Relaxed surfaces of Ta3Re2W3N3C5 (Pmm2)

Miller indices refer to the conventional cell with roughly a = 2.8 Å, b = 2.9 Å, c = 20.2 Å. A slab's termination, or an adsorbate's site, needn't be the most stable one. Unless it was free, the lattice is the bulk crystal's, which may come from another functional.

A (001) slab (5 C, 3 N, 2 Re, 3 Ta and 3 W atoms), relaxed in r2SCAN with the first 8 atoms held:
16
Lattice="2.8385 0 0 0 2.9072 0 0 0 33.4278" pbc="T T F"
C 1.419 1.454 12.52
W 0 0 13.351
C 1.419 0 15.023
W 0 1.454 15.855
N 1.419 1.454 17.543
Ta 0 0 18.385
N 1.419 0 20.087
Ta 0 1.454 20.964
N 1.419 1.454 7.643
Ta 0 0 8.274
C 1.419 0 10.023
Re 0 1.454 10.862
C 1.419 1.454 22.68
Re 0 0 23.502
C 1.419 0 25.208
W 0 1.454 25.896
